Relaxed crystal structures

FeCoPt2 (I-4m2), relaxed in r2SCAN+rVV10:
{"group": "I-4m2", "cell": {"a": 3.778, "c": 7.563}, "sites": [["Co", "2a", 0, 0, 0], ["Fe", "2c", 0, 0.5, 0.25], ["Pt", "2b", 0, 0, 0.5], ["Pt", "2d", 0, 0.5, 0.75]]}

MnCoPt2 (I-4m2), relaxed in r2SCAN+rVV10:
{"group": "I-4m2", "cell": {"a": 3.757, "c": 7.914}, "sites": [["Co", "2a", 0, 0, 0], ["Mn", "2c", 0, 0.5, 0.25], ["Pt", "2b", 0, 0, 0.5], ["Pt", "2d", 0, 0.5, 0.75]]}

FeCoPt2 (P4/mmm), relaxed in r2SCAN+rVV10:
{"group": "P4/mmm", "cell": {"a": 2.692, "c": 7.443}, "sites": [["Co", "1a", 0, 0, 0], ["Fe", "1b", 0, 0, 0.5], ["Pt", "2h", 0.5, 0.5, 0.247]]}

CoNiPt2 (P4/mmm), relaxed in r2SCAN+rVV10:
{"group": "P4/mmm", "cell": {"a": 3.819, "c": 3.608}, "sites": [["Co", "1a", 0, 0, 0], ["Ni", "1c", 0.5, 0.5, 0], ["Pt", "2e", 0, 0.5, 0.5]]}

FeCoPt2 (Imm2), relaxed in r2SCAN+rVV10:
{"group": "Imm2", "cell": {"a": 3.827, "b": 3.722, "c": 15.153}, "sites": [["Co", "2a", 0, 0, 0], ["Co", "2a", 0, 0, 0.2541], ["Fe", "2b", 0, 0.5, 0.6295], ["Fe", "2b", 0, 0.5, 0.8818], ["Pt", "2a", 0, 0, 0.5062], ["Pt", "2a", 0, 0, 0.7544], ["Pt", "2b", 0, 0.5, 0.1299], ["Pt", "2b", 0, 0.5, 0.3788]]}

FeCoPt2 (R-3m), relaxed in r2SCAN+rVV10:
{"group": "R-3m", "cell": {"a": 2.694, "c": 25.807}, "sites": [["Co", "3a", 0, 0, 0], ["Fe", "3b", 0, 0, 0.5], ["Pt", "6c", 0, 0, 0.2508]]}

FeCoPt2 (I4/mmm), relaxed in r2SCAN+rVV10:
{"group": "I4/mmm", "cell": {"a": 3.815, "c": 7.42}, "sites": [["Co", "2a", 0, 0, 0], ["Fe", "2b", 0, 0, 0.5], ["Pt", "4d", 0, 0.5, 0.25]]}

FeCoIr2 (P4/mmm), relaxed in r2SCAN+rVV10:
{"group": "P4/mmm", "cell": {"a": 3.845, "c": 3.493}, "sites": [["Co", "1a", 0, 0, 0], ["Fe", "1c", 0.5, 0.5, 0], ["Ir", "2e", 0, 0.5, 0.5]]}

FeCoPt2 (Pmmn), relaxed in r2SCAN+rVV10:
{"group": "Pmmn", "origin": 2, "cell": {"a": 4.32, "b": 5.39, "c": 4.617}, "sites": [["Co", "2a", 0.25, 0.25, 0.1701], ["Fe", "2b", 0.25, 0.75, 0.1641], ["Pt", "4e", 0.25, -0.0001, 0.6798]]}

FeCoPt2 (Imm2), relaxed in r2SCAN+rVV10:
{"group": "Imm2", "cell": {"a": 3.822, "b": 3.715, "c": 30.4}, "sites": [["Co", "2a", 0, 0, 0.9979], ["Co", "2a", 0, 0, 0.1246], ["Co", "2a", 0, 0, 0.2502], ["Co", "2a", 0, 0, 0.3756], ["Fe", "2b", 0, 0.5, 0.5627], ["Fe", "2b", 0, 0.5, 0.6879], ["Fe", "2b", 0, 0.5, 0.8127], ["Fe", "2b", 0, 0.5, 0.9387], ["Pt", "2a", 0, 0, 0.5011], ["Pt", "2a", 0, 0, 0.6252], ["Pt", "2a", 0, 0, 0.7503], ["Pt", "2a", 0, 0, 0.8752], ["Pt", "2b", 0, 0.5, 0.0628], ["Pt", "2b", 0, 0.5, 0.1876], ["Pt", "2b", 0, 0.5, 0.3129], ["Pt", "2b", 0, 0.5, 0.4374]]}
